Relaxed structures from a DFT study of C on Ge's site at the coherent twin boundary on (111) in Ge (Fd-3m)

They can include metastable forms, forms that only their symmetry keeps from distorting, and reference structures, such as a clean host or a free molecule. Many lattices were held, and may come from another functional. Learned potentials proposed many of the starting structures, and made any amorphous part.

A periodic cell with the fault and a point defect at one site (1 C and 239 Ge atoms), relaxed in r2SCAN:
240
Lattice="12.0491 -6.9566 0 0 13.9131 0 0 0 32.8123" pbc="T T T"
Ge 0.001 0.001 0.341
Ge 10.08 -3.568 2.442
Ge 6.011 -3.471 2.447
Ge 3.919 0.012 2.442
Ge 8.033 0 2.449
Ge 1.97 3.388 2.442
Ge 6.039 3.486 2.447
Ge 10.1 3.556 2.443
Ge 0 6.941 2.447
Ge 4.017 6.956 2.449
Ge 8.13 6.968 2.442
Ge 1.95 10.513 2.442
C -0.001 13.912 2.449
Ge 0.001 1.993 3.15
Ge 1.727 -0.996 3.15
Ge 10.323 5.96 3.15
Ge 8.027 -4.633 3.256
Ge 10.056 -1.215 3.259
Ge 5.969 -1.143 3.259
Ge 4.026 2.324 3.256
Ge 8.076 2.359 3.259
Ge 1.995 5.74 3.258
Ge 6.082 5.814 3.259
Ge 0.002 9.267 3.256
Ge 3.976 9.316 3.259
Ge 1.948 -1.126 5.64
Ge 0 2.249 5.64
Ge 10.1 5.831 5.64
Ge 8.037 -4.641 5.71
Ge 6.016 -1.155 5.708
Ge 10.04 -1.17 5.709
Ge 4.012 2.316 5.71
Ge 8.042 2.323 5.709
Ge 2.009 5.786 5.708
Ge 6.033 5.802 5.709
Ge 0 9.28 5.71
Ge 4.008 9.279 5.709
Ge 10.046 -5.8 6.541
Ge 3.978 -2.296 6.475
Ge 8.026 -2.322 6.529
Ge 2.005 1.157 6.541
Ge 6.026 1.167 6.529
Ge 10.048 1.154 6.529
Ge 0.001 4.592 6.475
Ge 4.024 4.634 6.529
Ge 8.073 4.66 6.475
Ge 2.003 8.111 6.529
Ge 6.025 8.124 6.529
Ge 0.001 11.599 6.541
Ge 10.043 -5.798 9.018
Ge 3.995 -2.307 8.974
Ge 8.028 -2.319 9.008
Ge 2.008 1.158 9.018
Ge 6.028 1.163 9.008
Ge 10.044 1.154 9.008
Ge 0.001 4.612 8.974
Ge 4.022 4.638 9.008
Ge 8.055 4.65 8.974
Ge 2.006 8.111 9.008
Ge 6.022 8.12 9.008
Ge 0.001 11.595 9.018
Ge 8.031 -4.638 9.834
Ge 2.004 -1.158 9.84
Ge 6.013 -1.162 9.818
Ge 10.048 -1.17 9.818
Ge 0 2.314 9.84
Ge 4.018 2.319 9.833
Ge 8.038 2.329 9.818
Ge 2.001 5.787 9.817
Ge 6.036 5.795 9.818
Ge 10.044 5.798 9.84
Ge 0 9.272 9.834
Ge 4.011 9.285 9.818
Ge 8.033 -4.637 12.292
Ge 2.01 -1.16 12.297
Ge 6.02 -1.161 12.28
Ge 10.046 -1.163 12.28
Ge 0.001 2.319 12.297
Ge 4.018 2.319 12.291
Ge 8.035 2.324 12.28
Ge 2.005 5.793 12.28
Ge 6.031 5.795 12.28
Ge 10.041 5.797 12.297
Ge 0.001 9.275 12.292
Ge 4.016 9.281 12.28
Ge 6.023 -3.478 13.108
Ge 10.04 -3.478 13.113
Ge 0 0 13.114
Ge 4.018 0 13.113
Ge 8.033 -0.001 13.093
Ge 2.01 3.478 13.112
Ge 6.026 3.479 13.108
Ge 10.041 3.477 13.113
Ge 0 6.954 13.108
Ge 4.017 6.956 13.093
Ge 8.032 6.957 13.113
Ge 2.008 10.433 13.113
Ge 6.024 -3.478 15.571
Ge 10.041 -3.477 15.574
Ge 0.001 0 15.575
Ge 4.018 0 15.573
Ge 8.033 0 15.56
Ge 2.009 3.479 15.573
Ge 6.026 3.479 15.571
Ge 10.041 3.478 15.574
Ge 0 6.956 15.571
Ge 4.017 6.957 15.56
Ge 8.032 6.957 15.574
Ge 2.009 10.434 15.574
Ge 10.04 -5.797 16.394
Ge 4.016 -2.319 16.394
Ge 8.032 -2.317 16.392
Ge 2.009 1.16 16.394
Ge 6.027 1.159 16.392
Ge 10.039 1.157 16.392
Ge 0 4.638 16.394
Ge 4.017 4.64 16.392
Ge 8.032 4.637 16.394
Ge 2.01 8.114 16.392
Ge 6.022 8.115 16.392
Ge 0 11.593 16.394
Ge 10.041 -5.796 18.855
Ge 4.017 -2.318 18.856
Ge 8.033 -2.316 18.855
Ge 2.009 1.16 18.855
Ge 6.027 1.159 18.855
Ge 10.04 1.159 18.855
Ge 0 4.639 18.856
Ge 4.017 4.64 18.855
Ge 8.033 4.638 18.856
Ge 2.01 8.115 18.855
Ge 6.023 8.116 18.855
Ge 0 11.595 18.855
Ge 8.032 -4.637 19.674
Ge 2.008 -1.159 19.676
Ge 6.024 -1.16 19.679
Ge 10.041 -1.16 19.679
Ge 0 2.32 19.676
Ge 4.017 2.319 19.674
Ge 8.032 2.32 19.679
Ge 2.007 5.797 19.679
Ge 6.025 5.797 19.679
Ge 10.04 5.797 19.676
Ge 0 9.275 19.674
Ge 4.016 9.276 19.679
Ge 8.035 -4.637 22.133
Ge 2.009 -1.158 22.134
Ge 6.025 -1.16 22.139
Ge 10.044 -1.158 22.139
Ge 0.001 2.32 22.134
Ge 4.016 2.32 22.133
Ge 8.032 2.321 22.139
Ge 2.007 5.799 22.139
Ge 6.026 5.797 22.139
Ge 10.041 5.798 22.134
Ge 0.001 9.278 22.133
Ge 4.019 9.278 22.139
Ge 6.029 -3.48 22.967
Ge 10.041 -3.479 22.961
Ge 0 0.001 22.956
Ge 4.015 0.001 22.961
Ge 8.033 0.001 22.959
Ge 2.008 3.478 22.961
Ge 6.02 3.476 22.967
Ge 10.042 3.48 22.961
Ge 0 6.963 22.967
Ge 4.016 6.957 22.959
Ge 8.034 6.958 22.961
Ge 2.007 10.437 22.961
Ge 10.043 -3.479 25.444
Ge 0 0.001 25.437
Ge 4.014 0 25.443
Ge 8.033 0.001 25.439
Ge 2.006 3.477 25.444
Ge 10.041 3.482 25.443
Ge 4.016 6.957 25.439
Ge 8.036 6.956 25.444
Ge 2.008 10.439 25.443
Ge 6.034 -3.483 25.452
Ge 6.015 3.474 25.452
Ge 0 6.969 25.452
Ge 8.047 -4.644 26.286
Ge 2.006 -1.156 26.268
Ge 6.026 -1.159 26.262
Ge 10.042 -1.157 26.262
Ge 0.001 2.316 26.269
Ge 4.004 2.313 26.287
Ge 8.033 2.32 26.262
Ge 2.009 5.799 26.262
Ge 6.025 5.798 26.262
Ge 10.045 5.8 26.269
Ge 0.001 9.292 26.286
Ge 4.018 9.277 26.262
Ge 2.004 -1.157 28.728
Ge 6.025 -1.161 28.717
Ge 10.043 -1.158 28.717
Ge 0 2.315 28.728
Ge 8.03 2.32 28.717
Ge 2.006 5.799 28.717
Ge 6.024 5.795 28.717
Ge 10.045 5.8 28.728
Ge 4.018 9.277 28.717
Ge 8.056 -4.65 28.755
Ge 3.993 2.306 28.755
Ge 0 9.303 28.755
Ge 4.016 -2.317 29.536
Ge 8.036 -2.318 29.536
Ge 6.024 1.158 29.536
Ge 10.041 1.163 29.536
Ge 0.001 4.637 29.536
Ge 4.014 4.638 29.536
Ge 8.034 4.639 29.536
Ge 2.01 8.119 29.536
Ge 6.027 8.115 29.536
Ge 10.075 -5.815 29.595
Ge 1.975 1.141 29.595
Ge 0.001 11.634 29.595
Ge 4.009 -2.315 31.993
Ge 8.03 -2.317 31.992
Ge 6.028 1.162 31.992
Ge 10.042 1.156 31.991
Ge 0 4.63 31.993
Ge 4.02 4.64 31.992
Ge 8.04 4.642 31.993
Ge 2.008 8.113 31.991
Ge 6.023 8.119 31.991
Ge 10.085 -5.822 32.08
Ge 1.965 1.135 32.08
Ge 0 11.645 32.08
Ge 6.019 -3.474 32.804
Ge 10.036 -3.481 32.807
Ge 4.018 0.008 32.807
Ge 8.034 0.001 32.808
Ge 2.015 3.476 32.807
Ge 6.031 3.482 32.803
Ge 10.048 3.475 32.807
Ge 0.001 6.95 32.804
Ge 4.018 6.958 32.808
Ge 8.034 6.964 32.807
Ge 2.003 10.432 32.807

A periodic cell with the fault and a point defect at one site (1 C and 239 Ge atoms), relaxed in r2SCAN:
240
Lattice="12.0491 -6.9566 0 0 13.9131 0 0 0 32.8123" pbc="T T T"
Ge 0.001 0.001 2.099
Ge 6.031 -3.482 2.447
Ge 10.048 -3.474 2.443
Ge 4.018 -0.007 2.443
Ge 8.033 0 2.443
Ge 2.003 3.483 2.444
Ge 6.019 3.475 2.447
Ge 10.035 3.482 2.443
Ge 8.033 6.95 2.443
Ge 0 6.964 2.447
Ge 4.017 6.957 2.443
Ge 2.015 10.439 2.443
Ge 1.966 -1.134 3.171
Ge 0.001 2.27 3.171
Ge 10.085 5.823 3.171
Ge 8.042 -4.641 3.256
Ge 6.028 -1.161 3.259
Ge 10.042 -1.155 3.258
Ge 4.011 2.315 3.256
Ge 8.031 2.318 3.259
Ge 2.009 5.801 3.259
Ge 6.023 5.796 3.258
Ge 0.001 9.285 3.257
Ge 4.021 9.275 3.259
Ge 8.035 -4.639 5.71
Ge 6.024 -1.158 5.711
Ge 10.04 -1.162 5.711
Ge 1.976 -1.14 5.654
Ge 0.001 2.281 5.654
Ge 4.016 2.318 5.71
Ge 8.036 2.319 5.711
Ge 2.01 5.795 5.711
Ge 6.027 5.799 5.711
Ge 10.075 5.816 5.653
Ge 0.001 9.278 5.71
Ge 4.015 9.275 5.711
Ge 10.047 -5.799 6.523
Ge 3.995 -2.305 6.497
Ge 8.032 -2.32 6.534
Ge 2.006 1.158 6.524
Ge 6.026 1.163 6.534
Ge 10.046 1.159 6.534
Ge 0.002 4.612 6.496
Ge 4.021 4.636 6.534
Ge 8.058 4.652 6.496
Ge 2.007 8.116 6.534
Ge 6.027 8.119 6.534
Ge 0.002 11.6 6.524
Ge 10.046 -5.799 9.006
Ge 4.006 -2.312 8.988
Ge 8.033 -2.319 9.012
Ge 2.006 1.158 9.006
Ge 6.027 1.161 9.013
Ge 10.044 1.159 9.013
Ge 0.002 4.625 8.988
Ge 4.02 4.638 9.013
Ge 8.046 4.645 8.988
Ge 2.009 8.115 9.013
Ge 6.025 8.118 9.012
Ge 0.002 11.599 9.007
Ge 8.036 -4.639 9.832
Ge 2.007 -1.158 9.835
Ge 6.019 -1.161 9.827
Ge 10.047 -1.165 9.827
Ge 0.001 2.317 9.835
Ge 4.015 2.317 9.833
Ge 8.035 2.325 9.827
Ge 2.004 5.792 9.827
Ge 6.032 5.795 9.827
Ge 10.044 5.798 9.834
Ge 0.001 9.278 9.833
Ge 4.015 9.282 9.827
Ge 8.036 -4.638 12.291
Ge 2.01 -1.159 12.294
Ge 6.023 -1.161 12.287
Ge 10.045 -1.161 12.287
Ge 0.001 2.319 12.293
Ge 4.016 2.318 12.292
Ge 8.034 2.323 12.287
Ge 2.006 5.796 12.287
Ge 6.029 5.796 12.287
Ge 10.042 5.798 12.293
Ge 0.001 9.278 12.292
Ge 4.018 9.28 12.287
Ge 6.026 -3.479 13.112
Ge 10.042 -3.478 13.113
Ge 0.001 0 13.113
Ge 4.017 0 13.114
Ge 8.033 0 13.103
Ge 2.009 3.479 13.114
Ge 6.024 3.478 13.112
Ge 10.041 3.479 13.114
Ge 0.001 6.958 13.112
Ge 4.017 6.956 13.103
Ge 8.033 6.956 13.113
Ge 2.009 10.435 13.114
Ge 6.026 -3.479 15.575
Ge 10.042 -3.478 15.575
Ge 0 0 15.575
Ge 4.017 0 15.575
Ge 8.033 0 15.568
Ge 2.008 3.479 15.575
Ge 6.024 3.478 15.575
Ge 10.041 3.478 15.575
Ge 0 6.958 15.575
Ge 4.017 6.957 15.568
Ge 8.033 6.956 15.575
Ge 2.009 10.435 15.575
Ge 10.041 -5.797 16.396
Ge 4.017 -2.32 16.396
Ge 8.033 -2.318 16.396
Ge 2.008 1.159 16.396
Ge 6.025 1.158 16.396
Ge 10.039 1.159 16.396
Ge 0 4.638 16.396
Ge 4.015 4.639 16.396
Ge 8.032 4.637 16.396
Ge 2.01 8.115 16.396
Ge 6.023 8.114 16.396
Ge 0 11.594 16.396
Ge 10.041 -5.798 18.857
Ge 4.017 -2.32 18.858
Ge 8.034 -2.317 18.859
Ge 2.007 1.159 18.858
Ge 6.025 1.157 18.859
Ge 10.039 1.16 18.859
Ge 0 4.639 18.857
Ge 4.015 4.639 18.859
Ge 8.031 4.637 18.857
Ge 2.01 8.116 18.859
Ge 6.023 8.114 18.859
Ge 0 11.595 18.858
Ge 8.032 -4.638 19.676
Ge 2.009 -1.161 19.678
Ge 6.024 -1.162 19.682
Ge 10.042 -1.159 19.682
Ge -0.001 2.32 19.677
Ge 4.015 2.318 19.676
Ge 8.03 2.319 19.682
Ge 2.005 5.798 19.682
Ge 6.023 5.795 19.682
Ge 10.038 5.796 19.677
Ge -0.001 9.275 19.676
Ge 4.017 9.276 19.682
Ge 8.034 -4.639 22.134
Ge 2.01 -1.16 22.136
Ge 6.026 -1.163 22.143
Ge 10.044 -1.157 22.142
Ge 0 2.32 22.136
Ge 4.015 2.318 22.135
Ge 8.029 2.32 22.143
Ge 2.005 5.8 22.143
Ge 6.024 5.793 22.143
Ge 10.039 5.796 22.136
Ge 0 9.277 22.134
Ge 4.02 9.276 22.143
Ge 6.031 -3.483 22.974
Ge 10.039 -3.479 22.962
Ge -0.001 -0.001 22.954
Ge 4.016 0 22.962
Ge 8.032 -0.001 22.962
Ge 2.008 3.478 22.962
Ge 6.016 3.473 22.975
Ge 10.04 3.477 22.962
Ge -0.001 6.965 22.974
Ge 4.015 6.956 22.962
Ge 8.031 6.957 22.962
Ge 2.007 10.433 22.962
Ge 10.042 -3.478 25.443
Ge -0.001 -0.001 25.433
Ge 4.016 -0.002 25.443
Ge 8.032 -0.001 25.442
Ge 2.006 3.479 25.443
Ge 10.038 3.479 25.443
Ge 4.015 6.956 25.442
Ge 8.031 6.954 25.443
Ge 2.009 10.435 25.443
Ge 6.04 -3.488 25.462
Ge 6.007 3.468 25.462
Ge -0.001 6.975 25.462
Ge 8.056 -4.651 26.299
Ge 2.008 -1.159 26.257
Ge 6.027 -1.163 26.266
Ge 10.042 -1.155 26.266
Ge 0 2.318 26.257
Ge 3.993 2.306 26.299
Ge 8.029 2.318 26.266
Ge 2.007 5.801 26.266
Ge 6.022 5.794 26.266
Ge 10.041 5.798 26.257
Ge 0 9.302 26.299
Ge 4.02 9.275 26.266
Ge 2.003 -1.157 28.711
Ge 6.025 -1.166 28.722
Ge 10.044 -1.155 28.722
Ge -0.001 2.313 28.711
Ge 8.026 2.32 28.722
Ge 2.002 5.801 28.722
Ge 6.021 5.79 28.722
Ge 10.044 5.799 28.711
Ge 4.021 9.277 28.722
Ge 8.07 -4.66 28.774
Ge 3.977 2.296 28.774
Ge -0.001 9.32 28.774
Ge 4.012 -2.317 29.536
Ge 8.041 -2.324 29.539
Ge 6.016 1.154 29.539
Ge 10.041 1.169 29.539
Ge -0.001 4.633 29.535
Ge 4.007 4.633 29.539
Ge 8.036 4.64 29.535
Ge 2.008 8.126 29.539
Ge 6.033 8.111 29.539
Ge 10.1 -5.832 29.607
Ge 1.949 1.125 29.608
Ge 0 11.663 29.607
Ge 8.074 -2.358 31.991
Ge 4.024 -2.324 31.993
Ge 5.968 1.143 31.991
Ge 10.055 1.216 31.992
Ge -0.001 4.647 31.993
Ge 3.974 4.597 31.991
Ge 8.024 4.633 31.992
Ge 6.08 8.1 31.991
Ge 1.994 8.172 31.991
Ge 10.323 -5.96 32.1
Ge 1.726 0.997 32.1
Ge -0.001 11.921 32.1
Ge 10.1 -3.555 32.808
Ge 6.039 -3.486 32.803
C 0.001 0.001 32.804
Ge 3.92 -0.012 32.808
Ge 8.033 0.001 32.801
Ge 1.949 3.401 32.808
Ge 6.011 3.47 32.804
Ge 10.079 3.569 32.808
Ge 8.13 6.945 32.808
Ge 0.001 6.973 32.804
Ge 4.017 6.957 32.801
Ge 1.97 10.525 32.808
